Relaxed surfaces of Ba3Ti2O7 (I4/mmm)

Miller indices refer to the conventional cell with roughly a = 4.0 Å, c = 21.4 Å. A slab's termination, or an adsorbate's site, needn't be the most stable one. Unless it was free, the lattice is the bulk crystal's, which may come from another functional.

A (312) slab (27 Ba, 63 O and 18 Ti atoms), relaxed in r2SCAN with the first 44 atoms held:
108
Lattice="11.0391 0 0 -2.9053 12.3255 0 0 0 27.5929" pbc="T T F"
Ba 3.055 2.021 11.742
O 7.274 4.967 11.673
O 1.654 8.196 11.749
O 5.821 11.13 11.673
O 5.754 2.657 12.072
O 0.133 5.886 12.148
Ba 4.353 8.832 12.078
O -1.319 12.049 12.148
Ti 7.627 3.099 12.3
O 9.586 3.561 12.539
Ba 8.134 9.723 12.539
Ti 0.507 4.023 12.778
O 8 1.235 12.93
O 6.548 7.398 12.93
O 2.38 4.464 13.006
Ba 0.876 10.615 13
Ba 5.079 5.1 13.335
O 3.575 11.251 13.329
O 0.86 2.154 13.405
O -0.593 8.317 13.405
Ti 5.448 11.692 13.557
Ba 8.86 5.992 13.796
O 7.408 12.154 13.796
Ti 1.234 0.291 14.035
O 7.274 3.666 14.188
O 5.821 9.829 14.188
O 3.106 0.732 14.264
Ba 1.602 6.883 14.257
Ba 5.806 1.368 14.593
O 4.301 7.519 14.587
O 0.133 4.585 14.663
O -1.319 10.748 14.663
Ti 6.174 7.96 14.815
Ba 9.586 2.26 15.054
O 8.134 8.422 15.054
Ti -0.945 8.884 15.293
O 6.548 6.097 15.445
O 5.095 12.26 15.445
Ba 2.328 3.151 15.515
O 0.927 9.326 15.521
O 5.028 3.787 15.844
O 0.86 0.853 15.92
O -0.593 7.016 15.92
Ba 3.627 9.962 15.85
O 8.389 3.119 7.83
Ba 3.757 0.745 8.024
O 0.513 3.841 8.133
O -0.456 10.797 8.432
O 6.133 1.473 8.54
Ti 7.941 1.703 8.688
Ba 8.804 8.536 8.865
O 8.798 0.02 9.08
Ti 1.473 2.905 9.194
O 3.261 3.341 9.195
O 7.343 6.282 9.256
Ba 1.578 9.463 9.349
O 1.534 1.034 9.428
Ba 5.84 4.099 9.375
Ba 9.562 4.787 9.735
O 0.128 7.253 9.66
O 4.242 10.179 9.697
Ti 5.995 10.599 9.917
O 8.159 10.928 9.95
Ti -1.045 11.364 10.077
O 6.55 8.77 10.315
O 8.031 2.45 10.414
O 0.968 11.996 10.4
Ba 2.298 5.85 10.489
O 4.972 6.325 10.842
Ba 6.37 0.215 10.941
O 0.859 3.461 10.864
Ti 6.8 6.802 10.904
O -0.586 9.647 10.877
O 8.89 7.356 11.247
Ba 10.338 1.063 11.277
Ti -0.289 7.688 11.465
Ti 6.97 4.295 16.128
O 8.83 4.627 16.346
Ba 7.383 10.92 16.316
O 7.268 2.336 16.716
Ti -0.119 5.181 16.688
O 5.823 8.522 16.729
Ba 0.311 11.768 16.652
O 1.709 5.658 16.751
Ba 4.383 6.134 17.104
O -1.35 9.533 17.179
O 2.808 12.313 17.193
O 0.131 3.213 17.278
Ti 7.727 0.619 17.516
O 9.562 1.055 17.643
Ti 0.686 1.384 17.676
O 2.439 1.804 17.896
O 6.553 4.73 17.933
Ba 8.158 7.196 17.857
Ba 5.103 2.52 18.244
Ba 0.841 7.884 18.217
O 5.147 10.949 18.165
O -0.662 5.702 18.337
O 3.421 8.642 18.398
Ti 5.208 9.078 18.399
O -2.116 11.963 18.513
Ba 8.917 3.447 18.727
Ti -1.26 10.281 18.905
O 0.549 10.51 19.053
O 7.137 1.186 19.161
O 6.168 8.142 19.46
Ba 2.924 11.238 19.568
O -1.708 8.864 19.763

A (211) slab (36 Ba, 84 O and 24 Ti atoms), relaxed in r2SCAN with the first 54 atoms held:
144
Lattice="11.0391 0 0 -4.3579 17.3702 0 0 0 26.5075" pbc="T T F"
O 1.586 3.167 11.301
O -0.593 11.853 11.301
Ba -1.453 7.021 11.469
Ba -3.632 15.706 11.469
O 8.727 2.189 11.638
O 6.548 10.875 11.638
Ba 5.806 6.072 11.796
Ba 3.627 14.758 11.796
O 3.106 5.395 12.03
O 0.927 14.08 12.03
O 2.312 0.58 12.193
Ti 1.234 4.925 12.192
O 0.133 9.265 12.193
Ti -0.945 13.61 12.192
O -0.726 4.434 12.361
O -2.905 13.119 12.361
Ti 8.353 3.942 12.531
O 7.274 8.287 12.53
Ti 6.174 12.627 12.531
O 5.095 16.972 12.53
O 6.48 3.472 12.693
O 4.301 12.157 12.693
Ba 3.781 2.795 12.927
Ba 1.602 11.48 12.927
O 0.86 6.678 13.085
O -1.319 15.363 13.085
Ba 0 1.846 13.254
Ba -2.179 10.531 13.254
O 8 5.7 13.422
O 5.821 14.385 13.422
Ba 7.258 0.898 13.581
Ba 5.079 9.583 13.581
O 4.559 0.221 13.814
O 2.38 8.906 13.814
O 1.586 4.091 13.977
Ti 0.507 8.436 13.976
O -0.593 12.776 13.977
Ti -1.672 17.121 13.976
O -1.453 7.944 14.146
O -3.632 16.629 14.146
O 8.727 3.113 14.315
Ti 7.627 7.452 14.316
O 6.548 11.798 14.315
Ti 5.448 16.138 14.316
O 5.754 6.983 14.478
O 3.575 15.668 14.478
Ba 3.055 6.305 14.711
Ba 0.876 14.991 14.711
O 2.312 1.503 14.87
O 0.133 10.188 14.87
Ba -0.726 5.357 15.038
Ba -2.905 14.042 15.038
O 9.453 0.525 15.207
O 7.274 9.21 15.207
O -2.434 15.309 7.513
Ba 0.384 0.068 7.873
O 1.751 6.313 7.85
O 5.95 12.863 8.014
O 7.914 3.978 8.162
Ba 5.286 7.8 8.338
Ba 2.958 16.433 8.274
O 0.506 15.709 8.532
O 1.567 2.293 8.745
O -1.407 6.027 8.659
O -0.529 11.077 8.748
Ti 0.322 6.696 8.816
Ti -1.306 15.581 8.793
O 8.741 1.161 9.001
Ti 7.709 5.47 9.044
O 5.479 15.86 9.031
O 5.753 5.357 9.064
O 6.499 9.881 9.055
Ti 5.243 14.038 9.059
Ba 3.039 4.505 9.194
O 3.412 13.908 9.164
Ba 0.938 13.071 9.315
Ba -2.904 12.03 9.386
Ba -0.735 3.45 9.542
O 0.275 8.364 9.515
O -1.978 17.105 9.565
Ba 6.544 2.59 9.835
O 7.341 7.379 9.813
Ba 4.41 11.086 10.012
Ti -0.131 10.189 10.215
Ti 2.118 1.566 10.339
O 3.921 2.014 10.327
O 0.849 5.727 10.347
O -1.384 14.395 10.266
O 1.734 10.668 10.365
O -0.062 0.83 10.519
Ti 7.121 9.122 10.604
O -2.165 9.643 10.588
Ti 9.127 0.61 10.71
O 8.011 4.754 10.737
O 4.822 8.509 10.75
O 5.825 13.513 10.752
O 2.918 17.14 10.767
Ba 2.319 8.041 11.204
Ba 0.244 16.735 11.247
Ba 6.541 4.337 15.303
Ba 4.258 13.013 15.26
O 1.584 12.608 15.741
O 4.039 3.869 15.758
O 0.849 7.624 15.771
Ti -0.267 11.767 15.797
O -1.322 16.235 15.755
O -0.014 2.735 15.92
Ti 1.739 3.256 15.904
O -2.117 11.548 15.988
O 7.126 1.71 16.143
O 8.011 6.651 16.161
O 4.939 10.363 16.18
Ti 6.742 10.811 16.168
O 5.886 15.353 16.241
Ti 8.991 2.189 16.293
Ba 4.45 1.292 16.495
O 1.52 4.999 16.695
Ba 2.316 9.788 16.673
O 6.48 12.643 16.943
O 8.585 4.014 16.993
Ba -1.444 8.928 16.966
Ba 0.725 0.348 17.121
Ba 3.564 16.678 17.193
Ba 5.821 7.873 17.313
O 1.09 15.84 17.344
O 3.107 7.021 17.444
Ti -0.74 15.71 17.448
O 2.361 2.497 17.452
Ti 1.152 6.908 17.463
O 0.119 11.217 17.506
O -0.976 13.888 17.477
Ti 8.538 5.682 17.691
Ti 5.808 14.167 17.714
O 9.39 1.301 17.76
O -0.772 6.351 17.848
O 7.294 10.085 17.763
O 3.996 14.039 17.975
Ba 3.574 4.578 18.169
Ba 1.544 13.315 18.234
O 0.946 8.399 18.346
O -1.448 16.885 18.493
Ba -2.563 12.31 18.634
O 7.109 6.065 18.657
O 6.937 14.439 18.994
